Relaxed structures from a DFT study of an ordered monolayer of the amine C10H6F17N (R-NH2 → RNH2*, R = 1H,1H,2H,2H-perfluorodecyl) on bare α-Al2O3(0001)

They can include metastable forms, forms that only their symmetry keeps from distorting, and reference structures, such as a clean host or a free molecule. Many lattices were held, and may come from another functional. Learned potentials proposed many of the starting structures, and made any amorphous part.

A free molecule (10 C, 17 F, 6 H and 1 N atoms), relaxed in rev-vdW-DF2:
34
pbc="F F F"
N 0.577 0.239 -6.534
C -0.239 -0.21 -5.403
C 0.459 0.2 -4.102
C -0.32 -0.214 -2.875
F -0.568 -1.574 -2.896
F -1.552 0.42 -2.835
C 0.411 0.112 -1.537
F 1.492 -0.726 -1.429
F 0.876 1.401 -1.606
C -0.458 -0.014 -0.239
F -1.266 1.086 -0.152
F -1.241 -1.127 -0.325
C 0.39 -0.11 1.079
F 0.875 -1.382 1.193
F 1.439 0.759 0.998
C -0.431 0.229 2.374
F -1.667 -0.341 2.277
F -0.573 1.585 2.457
C 0.245 -0.283 3.694
F 1.59 -0.055 3.626
F 0.032 -1.627 3.801
C -0.302 0.413 4.986
F 0.232 1.664 5.074
F -1.662 0.515 4.906
C 0.033 -0.335 6.318
F 1.357 -0.606 6.39
F -0.306 0.459 7.359
F -0.659 -1.489 6.419
H 0.538 1.257 -6.631
H 0.229 -0.156 -7.409
H -0.308 -1.307 -5.448
H -1.274 0.183 -5.404
H 1.46 -0.257 -4.058
H 0.591 1.293 -4.067

A free molecule (10 C, 17 F, 6 H and 1 N atoms), relaxed in rev-vdW-DF2:
34
pbc="F F F"
N -1.042 -0.518 -6.561
C -0.215 -0.097 -5.436
C -0.797 -0.446 -4.049
C 0.103 -0.013 -2.913
F 1.313 -0.688 -2.962
F 0.388 1.336 -3.016
C -0.509 -0.257 -1.5
F -1.006 -1.535 -1.462
F -1.559 0.613 -1.344
C 0.475 -0.09 -0.29
F 1.234 -1.223 -0.189
F 1.3 0.971 -0.52
C -0.252 0.142 1.082
F -0.683 1.437 1.13
F -1.332 -0.689 1.157
C 0.664 -0.127 2.329
F 0.763 -1.476 2.514
F 1.907 0.38 2.085
C 0.12 0.52 3.652
F -1.233 0.347 3.71
F 0.391 1.858 3.627
C 0.746 -0.095 4.95
F 2.086 -0.285 4.764
F 0.157 -1.299 5.196
C 0.573 0.788 6.23
F 0.943 0.065 7.311
F -0.719 1.16 6.378
F 1.346 1.891 6.167
H -1.964 -0.078 -6.537
H -1.181 -1.529 -6.571
H -0.064 0.99 -5.506
H 0.776 -0.563 -5.544
H -1.774 0.045 -3.914
H -0.954 -1.533 -3.965

A slab (24 Al, 20 C, 34 F, 12 H, 2 N and 36 O atoms), relaxed in rev-vdW-DF2 with the first 15 atoms held:
128
Lattice="1.7966 12.4468 0 -4.4914 1.5559 0 0 0 42" pbc="T T F"
Al -4.49 1.556 1
Al -0.897 4.668 1
Al -1.796 9.335 1
O -1.574 0.59 1.137
O -3.192 2.625 1.137
O -0.621 3.009 1.137
O -2.472 5.258 1.137
O 0.401 5.737 1.137
O -1.519 7.677 1.137
O 1.121 8.369 1.137
O -0.498 10.404 1.137
O -2.417 12.344 1.137
Al -3.592 4.149 2.002
Al 0.001 7.261 2.002
Al -0.897 11.929 2.002
Al -1.791 2.081 2.305
Al -2.697 6.741 2.307
Al 0.898 9.849 2.302
O -0.226 1.609 3.306
O -2.199 3.669 3.296
O -3.884 5.6 3.293
O -1.117 6.294 3.297
O -3.099 8.342 3.29
O -0.288 8.731 3.308
O -2 10.953 3.298
O 0.529 11.446 3.318
O -1.177 13.37 3.304
Al -4.464 1.568 4.227
Al -0.903 4.671 4.201
Al -1.818 9.321 4.203
Al -3.596 4.162 4.64
Al -0.008 7.259 4.644
Al -0.881 11.916 4.551
O -3.387 2.516 5.502
O -0.63 3.222 5.497
O -2.297 5.164 5.507
O 0.216 5.634 5.509
O -1.53 7.899 5.498
O -3.186 9.824 5.497
O -0.668 10.365 5.568
O -2.329 12.507 5.587
O 0.367 12.886 5.565
Al -1.788 2.119 6.543
Al -2.705 6.738 6.538
Al 0.898 9.814 6.575
Al -0.894 4.688 6.796
Al -1.823 9.296 6.807
Al -4.474 1.58 6.866
Al -0.902 11.93 7.299
O -2.945 1.151 7.698
O -0.389 1.561 7.669
O -2.012 3.583 7.675
O 0.61 4.259 7.702
O -1.307 6.195 7.703
O -2.938 8.217 7.699
O -0.29 8.881 7.652
O -2.184 10.832 7.705
O 0.674 11.331 7.68
Al -3.58 4.165 8.062
Al -0.014 7.25 8.117
H -1.104 9.957 9.512
N -3.519 3.892 10.033
H -3.244 2.903 10.118
N 0.191 7.435 10.094
H -0.763 3.485 10.209
H -3.338 9.346 10.177
H 0.476 10.052 10.24
H -2.77 4.476 10.418
H -0.983 1.75 10.463
H 0.202 6.495 10.509
C -0.569 9.779 10.464
C -0.323 2.599 10.698
H -1.734 7.953 10.722
F -1.376 11.971 10.808
C -0.709 8.311 10.897
C -1.14 10.774 11.448
F -3.173 6.192 11.807
F -2.372 10.319 11.936
H -0.484 8.178 11.964
C -0.193 2.795 12.211
F 0.942 11.549 12.225
F -0.791 5.083 12.286
H -3.977 3.62 12.638
C 0.239 4.201 12.572
H -1.159 2.633 12.713
C -0.263 11.098 12.698
F -0.959 13.354 13.037
F -0.074 9.936 13.402
C -0.803 12.168 13.711
F 0.527 6.751 13.881
C -3.857 5.909 14.068
F -1.986 7.376 14.159
F -2.007 11.749 14.185
F -2.896 4.97 14.335
F -0.459 0.414 14.478
C -3.297 7.306 14.524
F -0.471 4.044 14.806
C 0.123 12.444 14.952
F -2.373 2.258 15.25
F 0.269 11.284 15.649
C -2.197 1.098 15.948
F -3.184 9.876 16.008
C -3.431 7.516 16.077
F -0.266 6.09 16.368
F -1.358 8.678 16.364
F -1.596 13.127 16.448
C -2.687 8.776 16.645
F -0.035 1.801 16.671
F -2.953 6.393 16.691
C -1.244 1.399 17.163
F -1.894 3.681 17.453
F 0.702 12.697 17.881
C -1.743 2.513 18.142
C -2.845 8.959 18.202
F -2.677 11.344 18.179
F 0.322 7.478 18.517
F -0.814 10.189 18.489
F -2.94 2.125 18.669
F -2.315 7.863 18.817
C -2.145 10.238 18.774
F 0.392 3.293 18.941
C -0.805 2.828 19.357
F -0.62 1.738 20.13
F -1.401 3.788 20.101
C -2.287 10.441 20.32
F 0.915 9.096 20.661
F -1.565 11.532 20.666
F -1.824 9.375 21.004

A slab (24 Al, 20 C, 34 F, 12 H, 2 N and 36 O atoms), relaxed in rev-vdW-DF2 with the first 15 atoms held:
128
Lattice="1.7966 12.4468 0 -4.4914 1.5559 0 0 0 42" pbc="T T F"
Al -4.49 1.556 1
Al -0.897 4.668 1
Al -1.796 9.335 1
O -1.574 0.59 1.137
O -3.192 2.625 1.137
O -0.621 3.009 1.137
O -2.472 5.258 1.137
O 0.401 5.737 1.137
O -1.519 7.677 1.137
O 1.121 8.369 1.137
O -0.498 10.404 1.137
O -2.417 12.344 1.137
Al -3.592 4.149 2.002
Al 0.001 7.261 2.002
Al -0.897 11.929 2.002
Al -1.798 2.069 2.301
Al -2.689 6.75 2.303
Al 0.897 9.852 2.308
O -0.207 1.618 3.297
O -2.169 3.668 3.317
O -3.874 5.592 3.301
O -1.125 6.28 3.302
O -3.097 8.337 3.3
O -0.288 8.713 3.295
O -2.011 10.958 3.3
O 0.495 11.449 3.292
O -1.185 13.396 3.305
Al -0.875 4.683 4.209
Al -1.798 9.338 4.206
Al 1.779 12.429 4.2
Al -3.584 4.136 4.557
Al 0.005 7.281 4.643
Al -0.905 11.92 4.648
O -1.389 0.486 5.492
O 0.2 5.624 5.492
O -1.52 7.893 5.493
O -3.185 9.84 5.51
O -0.675 10.295 5.529
O -2.428 12.558 5.498
O -3.369 2.577 5.553
O -0.546 3.18 5.582
O -2.338 5.117 5.557
Al -1.807 2.037 6.548
Al -2.695 6.795 6.514
Al 0.901 9.837 6.555
Al -0.902 4.697 6.834
Al -1.776 9.353 6.811
Al 1.769 12.407 6.801
Al -3.613 4.158 7.363
O -2.986 1.104 7.628
O -2.933 8.257 7.625
O -0.406 1.498 7.699
O -2.029 3.556 7.674
O 0.618 4.279 7.715
O -1.314 6.232 7.65
O -0.282 8.894 7.747
O -2.183 10.861 7.738
O 0.661 11.318 7.692
Al 0.003 7.237 8.123
Al -0.892 11.935 8.128
H 0.101 5.392 9.5
H -1.721 1.895 9.596
H -2.26 7.671 9.69
N 0.208 6.336 9.932
H 0.532 12.063 10.063
N -0.455 12.361 10.06
H -3.37 1.701 10.176
H -2.889 10.105 10.308
C -2.333 1.377 10.351
C -2.924 7.937 10.522
H -0.522 6.417 10.648
H -0.924 11.821 10.795
C -2.542 9.333 11.02
H -1.444 9.398 11.073
H -2.822 7.191 11.329
F -0.92 3.846 11.433
F -3.113 3.717 11.733
C -1.88 1.673 11.781
H -0.851 1.317 11.949
C -1.906 3.153 12.108
F 1.268 10.407 12.269
F 0.009 8.009 12.392
C -3.09 9.593 12.406
H -2.528 1.163 12.515
F -1.299 11.069 12.892
C -2.663 10.958 13.03
F -2.685 8.606 13.272
F -2.403 5.681 13.448
C -1.715 3.401 13.635
F -0.258 5.274 13.762
F -0.623 2.679 14.035
C -1.516 4.878 14.104
F -2.82 2.895 14.272
F 1.266 11.988 14.409
C -3.024 11.171 14.545
F 0.119 9.463 14.678
F -1.255 12.694 14.978
C -2.605 12.566 15.133
F -2.398 10.208 15.276
F -1.656 7.418 15.55
C -1.731 5.053 15.658
F -3.074 5.042 15.896
F 0.219 6.36 16.078
F -1.166 3.992 16.303
C -1.133 6.373 16.253
F -0.512 1.117 16.553
C 1.551 11.197 16.66
F 0.21 11.028 16.832
F -3.003 1.893 17.096
C -4.345 1.706 17.253
F -2.281 11.789 17.361
F -1.424 8.966 17.73
C -1.417 6.581 17.788
F -2.763 6.582 18.006
F 0.503 7.963 18.163
C -0.843 7.914 18.374
F -0.869 5.534 18.471
F -0.048 2.727 18.693
C -0.198 0.325 18.776
F 0.244 12.767 18.924
C -4.146 3.207 19.408
F -2.796 3.195 19.47
F -2.376 13.295 19.5
C -1.078 8.122 19.909
F -2.395 8.193 20.193
F -0.492 9.29 20.265
F -0.532 7.124 20.633
F -0.143 1.758 20.663

A slab (24 Al, 20 C, 34 F, 12 H, 2 N and 36 O atoms), relaxed in rev-vdW-DF2 with the first 15 atoms held:
128
Lattice="1.7966 12.4468 0 -4.4914 1.5559 0 0 0 42" pbc="T T F"
Al -4.49 1.556 1
Al -0.897 4.668 1
Al -1.796 9.335 1
O -1.574 0.59 1.137
O -3.192 2.625 1.137
O -0.621 3.009 1.137
O -2.472 5.258 1.137
O 0.401 5.737 1.137
O -1.519 7.677 1.137
O 1.121 8.369 1.137
O -0.498 10.404 1.137
O -2.417 12.344 1.137
Al -3.592 4.149 2.002
Al 0.001 7.261 2.002
Al -0.897 11.929 2.002
Al -1.791 2.082 2.305
Al -2.697 6.74 2.307
Al 0.898 9.849 2.302
O -0.226 1.61 3.307
O -2.199 3.669 3.295
O -3.885 5.599 3.296
O -1.118 6.295 3.296
O -3.098 8.342 3.29
O -0.287 8.732 3.308
O -1.999 10.953 3.299
O 0.529 11.445 3.318
O -1.177 13.37 3.302
Al -4.463 1.567 4.221
Al -0.905 4.672 4.202
Al -1.817 9.321 4.204
Al -3.6 4.161 4.644
Al -0.004 7.26 4.641
Al -0.879 11.917 4.553
O -3.38 2.513 5.499
O -0.638 3.223 5.502
O -2.297 5.159 5.51
O 0.211 5.632 5.502
O -1.521 7.901 5.497
O -3.185 9.827 5.498
O -0.664 10.368 5.577
O -2.329 12.508 5.586
O 0.372 12.888 5.559
Al -1.788 2.118 6.541
Al -2.708 6.732 6.521
Al 0.901 9.816 6.585
Al -0.902 4.682 6.805
Al -1.815 9.299 6.81
Al -4.466 1.579 6.851
Al -0.9 11.917 7.308
O -0.376 1.561 7.649
O -2.94 1.142 7.701
O -2.026 3.581 7.71
O 0.614 4.256 7.685
O -1.307 6.198 7.706
O -2.94 8.207 7.662
O -0.291 8.891 7.675
O -2.188 10.832 7.706
O 0.684 11.341 7.684
Al -3.592 4.17 8.122
Al -0.002 7.247 8.087
H -1.447 2.295 9.569
H -2.487 7.962 9.921
H -0.138 0.097 10.056
N -3.941 4.258 10.096
N 0.228 7.493 10.077
H -2.279 9.696 10.135
H 0.537 3.719 10.24
H -0.029 8.48 10.206
C -0.802 2.152 10.45
C -2.854 8.827 10.495
H -0.42 6.91 10.617
H -3.224 3.888 10.729
H 0.01 12.7 10.67
C -0.767 0.655 10.775
H -1.204 2.712 11.309
F -2.175 6.308 11.762
C -2.678 8.632 12.004
F 0.206 5.307 12.087
C -0.303 0.432 12.198
F -2.11 12.218 12.156
F -3.46 2.379 12.334
H -1.639 8.848 12.3
C -2.989 7.212 12.434
F 0.197 10.868 12.4
H -3.318 9.318 12.582
C 1.407 11.415 12.756
F -1.022 1.23 13.065
F 0.385 3.42 13.993
F -1.9 4.798 14.027
C -2.806 6.985 13.963
F -1.544 7.419 14.273
C 1.553 11.318 14.323
F -1.896 10.72 14.417
C -2.96 5.518 14.495
F 0.784 6.24 14.594
F 0.389 9.243 14.572
F -1.768 13.481 14.675
C -2.941 11.427 14.937
F 0.513 11.991 14.89
F -2.084 3.2 16.086
C -2.999 5.419 16.064
F 0.212 1.87 16.26
F 0.392 4.535 16.51
F -1.881 6.037 16.544
C -2.845 11.403 16.51
C -3.079 3.953 16.633
F -2.11 9.128 16.553
F -1.641 11.93 16.875
F 0.247 7.969 16.987
F 0.649 10.622 17.015
C -2.973 9.985 17.169
C -2.948 3.871 18.199
F -1.989 1.691 18.314
F -4.2 1.827 18.376
F -1.741 4.392 18.559
C -2.649 9.974 18.71
C -3.041 2.42 18.783
F -3.933 4.624 18.768
F -2.884 7.589 18.817
F -1.297 9.969 18.869
F 1.343 9.532 19.316
C -3.218 8.727 19.468
F -0.07 7.234 19.58
C -3.021 2.337 20.347
F -2.918 1.036 20.699
F -2.684 8.694 20.708
F -4.164 2.836 20.864
F -1.975 3.015 20.866

A slab (16 Al, 10 C, 17 F, 6 H, 1 N and 24 O atoms), relaxed in rev-vdW-DF2 with the first 10 atoms held:
74
Lattice="2.6948 7.7793 0 -4.4914 1.5559 0 0 0 42" pbc="T T F"
Al -4.49 1.556 1
Al -0.897 4.668 1
O -1.574 0.59 1.137
O -3.192 2.625 1.137
O -0.621 3.009 1.137
O -2.472 5.258 1.137
O 0.401 5.737 1.137
O -1.519 7.677 1.137
Al -3.592 4.149 2.002
Al 0.001 7.261 2.002
Al -1.796 2.074 2.303
Al -2.693 6.743 2.305
O -0.214 1.62 3.296
O -2.186 3.669 3.302
O 0.616 4.044 3.299
O -1.116 6.286 3.303
O 1.398 6.781 3.296
O -0.284 8.715 3.302
Al -0.891 4.669 4.2
Al 2.691 7.778 4.192
Al -3.587 4.149 4.61
Al -0.002 7.259 4.636
O -1.389 0.482 5.505
O -3.376 2.536 5.516
O -0.601 3.207 5.523
O -2.298 5.144 5.523
O 0.225 5.629 5.512
O -1.527 7.887 5.505
Al -1.799 2.06 6.493
Al -2.686 6.755 6.528
Al -0.886 4.68 6.797
Al 2.689 7.763 6.79
O -2.962 1.13 7.649
O -0.402 1.508 7.712
O -1.998 3.543 7.674
O 0.627 4.265 7.71
O -1.291 6.196 7.676
O 1.577 6.68 7.725
Al -3.581 4.148 7.809
Al -0.003 7.264 8.092
H -1.715 1.806 9.494
H -1.439 9.195 9.889
H -1.261 6.832 10.075
N -0.398 7.396 10.083
F -3.366 3.84 10.184
F -1.149 3.967 10.439
C -2.11 1.82 10.533
C -0.697 8.769 10.584
H 0.262 6.911 10.703
C -2.262 3.286 10.859
H -1.339 1.41 11.208
H -1.119 8.722 11.603
F -2.854 5.95 11.769
C -2.486 3.672 12.366
F -0.837 5.386 12.51
F -3.782 3.385 12.708
C -2.178 5.181 12.682
F -1.675 2.904 13.154
F 1.585 6.403 13.442
C -2.522 5.697 14.128
F -0.853 7.427 14.065
C -2.175 7.227 14.337
F 0.644 3.958 14.371
F -1.811 4.961 15.03
F -1.09 0.703 15.063
F -3.511 1.76 15.665
C 2.031 6.233 15.776
C 2.358 7.763 15.942
F 0.712 6.04 16.059
F -1.715 7.097 16.683
F -0.395 1.901 17.328
C -0.607 0.564 17.373
F 0.815 8.117 17.757
F -4.267 1.58 18.285

A slab (16 Al, 10 C, 17 F, 6 H, 1 N and 24 O atoms), relaxed in rev-vdW-DF2 with the first 10 atoms held:
74
Lattice="2.6948 7.7793 0 -4.4914 1.5559 0 0 0 42" pbc="T T F"
Al -4.49 1.556 1
Al -0.897 4.668 1
O -1.574 0.59 1.137
O -3.192 2.625 1.137
O -0.621 3.009 1.137
O -2.472 5.258 1.137
O 0.401 5.737 1.137
O -1.519 7.677 1.137
Al -3.592 4.149 2.002
Al 0.001 7.261 2.002
Al -1.796 2.074 2.303
Al -2.693 6.743 2.304
O -0.211 1.621 3.299
O -2.183 3.668 3.309
O 0.615 4.04 3.301
O -1.119 6.285 3.301
O 1.397 6.782 3.293
O -0.285 8.72 3.297
Al -0.889 4.671 4.207
Al 2.689 7.775 4.193
Al -3.591 4.146 4.605
Al 0.002 7.263 4.633
O -1.389 0.495 5.494
O -3.368 2.544 5.536
O -0.593 3.204 5.55
O -2.313 5.137 5.538
O 0.213 5.624 5.499
O -1.517 7.893 5.488
Al -1.799 2.054 6.532
Al 1.801 5.209 6.514
Al -0.893 4.689 6.816
Al -1.798 9.321 6.786
O 1.558 6.679 7.635
O -2.98 1.133 7.69
O -0.408 1.503 7.711
Al 0.898 2.599 7.704
O -2.002 3.553 7.707
O 0.619 4.28 7.728
O -1.305 6.213 7.667
Al -0.005 7.26 8.076
H 2.258 7.56 9.813
H -1.743 1.868 9.891
H 0.45 5.93 9.964
N 0.269 6.946 10.013
H -0.548 7.066 10.622
C 1.463 7.637 10.572
F 0.679 2.158 10.74
C -1.561 1.331 10.841
F -1.044 4.239 11.164
H -2.458 1.41 11.479
H 1.782 7.138 11.5
C -0.413 1.99 11.576
C -0.761 3.383 12.197
F 1.428 4.293 12.322
F 0.01 1.18 12.622
F -0.376 6.311 12.785
F -1.879 3.214 12.966
C 0.329 4.054 13.107
C -0.087 5.415 13.782
F 2.137 6.246 13.961
F 0.653 3.196 14.112
F 0.351 8.328 14.303
F -1.195 5.206 14.54
C 1.006 6.065 14.709
C 0.617 7.46 15.324
F 0.142 0.535 15.48
F 1.259 5.207 15.735
F -1.637 2.638 15.905
F -0.5 7.289 16.09
C 1.714 8.116 16.228
C -1.347 1.726 16.856
F 1.992 7.278 17.268
F -0.27 2.161 17.552
F -2.391 1.617 17.703

A slab (16 Al, 10 C, 17 F, 6 H, 1 N and 24 O atoms), relaxed in rev-vdW-DF2 with the first 10 atoms held:
74
Lattice="2.6948 7.7793 0 -4.4914 1.5559 0 0 0 42" pbc="T T F"
Al -4.49 1.556 1
Al -0.897 4.668 1
O -1.574 0.59 1.137
O -3.192 2.625 1.137
O -0.621 3.009 1.137
O -2.472 5.258 1.137
O 0.401 5.737 1.137
O -1.519 7.677 1.137
Al -3.592 4.149 2.002
Al 0.001 7.261 2.002
Al -1.796 2.074 2.304
Al -2.693 6.743 2.304
O -0.214 1.621 3.297
O -2.186 3.669 3.304
O 0.615 4.042 3.301
O -1.117 6.285 3.303
O 1.398 6.781 3.294
O -0.285 8.716 3.299
Al -0.892 4.669 4.202
Al 2.69 7.776 4.19
Al -3.589 4.147 4.61
Al -0.001 7.259 4.634
O -1.388 0.485 5.5
O -3.372 2.539 5.521
O -0.601 3.205 5.536
O -2.304 5.137 5.53
O 0.222 5.626 5.507
O -1.527 7.888 5.495
Al -1.8 2.056 6.51
Al -2.687 6.757 6.523
Al -0.889 4.68 6.805
Al -1.8 9.319 6.783
O -2.965 1.128 7.648
O -0.405 1.5 7.715
O -2 3.55 7.706
O 0.623 4.27 7.717
O -1.29 6.205 7.66
O 1.579 6.677 7.702
Al 0.899 2.594 7.786
Al 0.006 7.263 8.078
H -2.15 2.124 9.693
H -1.702 8.86 9.701
H -1.029 6.535 10.103
N -0.343 7.303 10.054
F -3.601 4.037 10.331
C -0.989 8.575 10.492
C -2.607 1.869 10.669
H 0.432 7.053 10.68
H -1.818 1.483 11.333
C -3.154 3.136 11.295
F -1.01 4.123 11.425
H -1.521 8.41 11.438
F -2.781 6.13 11.865
F 0.245 1.322 12.11
C -2.113 3.871 12.196
C -2.543 5.223 12.867
F -0.345 6.089 13.114
F -1.784 2.997 13.2
F 2.266 6.548 13.542
F 0.809 3.463 13.581
C -1.481 5.855 13.844
C -1.907 7.21 14.524
F 0.308 8.083 14.674
F -1.216 4.966 14.84
F -4.168 2.361 15.029
F 1.491 5.411 15.299
C -0.81 7.879 15.432
C -3.905 1.486 16.042
F -1.696 2.419 16.26
F -0.529 7.029 16.459
F 2.167 7.543 16.812
C -2.829 2.172 16.951
F -3.337 3.352 17.374
F -2.543 1.414 18.028

A slab (40 Al, 20 C, 34 F, 12 H, 2 N and 60 O atoms), relaxed in rev-vdW-DF2 with the first 25 atoms held:
168
Lattice="-9.881 7.7793 0 -2.6948 -7.7793 0 0 0 42" pbc="T T F"
Al -2.694 -7.779 1
Al -3.592 -3.111 1
Al -8.084 -1.556 1
Al -4.49 1.556 1
Al -8.982 3.112 1
O -5.887 -5.154 1.137
O -3.316 -4.77 1.137
O -7.807 -3.214 1.137
O -5.167 -2.522 1.137
O -2.294 -2.043 1.137
O -9.658 -0.966 1.137
O -6.786 -0.487 1.137
O -4.214 -0.102 1.137
O -1.574 0.59 1.137
O -11.277 1.069 1.137
O -8.705 1.453 1.137
O -6.065 2.146 1.137
O -10.557 3.702 1.137
O -7.684 4.181 1.137
O -9.604 6.121 1.137
Al -1.796 -5.186 2.002
Al -6.287 -3.63 2.002
Al -2.694 -0.518 2.002
Al -7.185 1.038 2.002
Al -8.084 5.705 2.002
Al -4.491 -5.703 2.305
Al -0.901 -2.593 2.304
Al -5.388 -1.038 2.305
Al -9.88 0.521 2.303
Al -6.284 3.628 2.305
O -2.913 -6.157 3.294
O -4.89 -4.11 3.294
O -2.081 -3.731 3.295
O -6.571 -2.176 3.296
O -3.803 -1.491 3.298
O -1.279 -1.003 3.312
O -11.068 -0.626 3.302
O -8.308 0.059 3.311
O -5.788 0.56 3.303
O -2.978 0.928 3.299
O -10.279 2.112 3.292
O -7.475 2.499 3.307
O -4.711 3.174 3.299
O -9.194 4.731 3.299
O -6.683 5.231 3.302
Al -2.693 -7.761 4.204
Al -3.596 -3.114 4.196
Al -8.07 -1.565 4.209
Al -4.486 1.556 4.202
Al -9 3.108 4.197
Al -1.802 -5.18 4.635
Al -6.283 -3.635 4.637
Al -2.692 -0.526 4.625
Al -7.185 1.042 4.625
Al -8.083 5.705 4.57
O -3.321 -4.558 5.496
O -7.802 -2.998 5.503
O -4.983 -2.622 5.498
O -2.47 -2.145 5.524
O -6.977 -0.582 5.52
O -4.209 0.098 5.524
O -1.394 0.47 5.512
O -11.465 0.962 5.492
O -8.701 1.671 5.504
O -5.892 2.036 5.524
O -3.374 2.511 5.502
O -10.375 3.602 5.495
O -9.526 -1.089 5.56
O -7.86 4.128 5.555
O -9.548 6.295 5.578
Al -4.493 -5.691 6.516
Al -5.389 -1.052 6.511
Al -9.894 0.548 6.523
Al -6.259 3.631 6.542
Al -0.92 -2.619 6.555
Al -2.702 -7.752 6.813
Al -3.599 -3.131 6.79
Al -8.063 -1.56 6.824
Al -4.486 1.562 6.804
Al -8.995 3.108 6.791
Al -8.093 5.718 7.422
O -3.105 -6.232 7.667
O -4.728 -4.216 7.67
O -2.093 -3.542 7.709
O -6.547 -1.975 7.691
O -3.996 -1.602 7.69
O -1.115 -1.107 7.691
O -11.059 -0.386 7.7
O -8.486 -0.021 7.686
O -5.596 0.44 7.715
O -2.97 1.149 7.699
O -10.121 2.019 7.653
O -7.471 2.699 7.687
O -4.883 3.08 7.688
O -9.389 4.621 7.7
O -6.505 5.117 7.685
Al -2.694 -0.52 7.894
Al -7.178 1.041 7.915
Al -1.803 -5.191 8.105
Al -6.291 -3.632 8.093
H -4.949 -1.422 9.614
H -10.093 0.773 9.728
H -9.141 3.094 9.659
H -4.139 -3.761 10.047
H -2.523 -6.345 10.079
N -6.213 -3.696 10.09
F -2.813 -0.488 10.051
N -11.65 2.136 10.065
F -7.449 1.145 10.195
H -6.416 -4.679 10.312
F -6.929 4.048 10.426
H -6.985 -3.142 10.478
C -10.374 1.502 10.506
C -4.772 -1.778 10.65
C -9.316 2.598 10.632
H -2.042 -4.891 10.708
C -4.91 -3.302 10.685
C -3.379 -1.321 11.051
C -8.012 2.051 11.132
F -2.493 -2.362 11.202
H -5.516 -1.299 11.309
H -9.642 3.374 11.35
F -5.672 2.472 11.354
C -6.89 3.11 11.406
H -10.518 0.984 11.467
F -1.825 1.235 11.604
H -4.821 -3.684 11.717
F -8.515 -1.993 11.98
F -4.292 0.482 12.333
F -8.168 1.289 12.271
C -3.306 -0.465 12.36
F -0.923 -0.599 12.506
C -1.955 0.293 12.596
C -6.943 3.82 12.806
F -2.42 -5.966 13.004
C -8.527 -2.87 13.026
F -8.166 4.424 12.963
F -7.313 -3.511 13.067
F -3.553 -1.315 13.403
F -6.743 -0.813 13.654
F -6.781 2.884 13.783
F -5.315 -5.606 13.901
C -1.81 1.072 13.954
F -9.641 -1.081 14.142
C -3.012 -6.25 14.207
C -8.683 -2.03 14.35
F -3.258 -3.892 14.364
F -10.388 2.666 14.613
F -0.951 -2.507 14.82
C -7.336 -1.331 14.771
F -12.22 0.499 14.791
F -2.199 0.3 15.002
C -2.863 -4.976 15.1
F -8.138 0.871 15.221
F -6.509 -2.276 15.309
F -5.296 0.686 15.427
F -6.389 4.94 15.37
C -11.268 3.041 15.591
C -7.508 -0.179 15.814
C -10.944 4.531 15.945
F -3.676 -5.093 16.187
C -6.162 0.356 16.414
F -9.768 4.58 16.606
F -2.032 -2.724 16.729
F -11.047 2.279 16.696
F -8.276 -0.63 16.85
F -6.425 1.462 17.143
F -5.586 -0.564 17.213
